Relaxed crystal structures

MnPt8 (I4/mmm), relaxed in r2SCAN:
{"group": "I4/mmm", "cell": {"a": 8.333, "c": 3.925}, "sites": [["Mn", "2a", 0, 0, 0], ["Pt", "8h", 0.3365, 0.3365, 0], ["Pt", "8i", 0.3299, 0, 0]]}
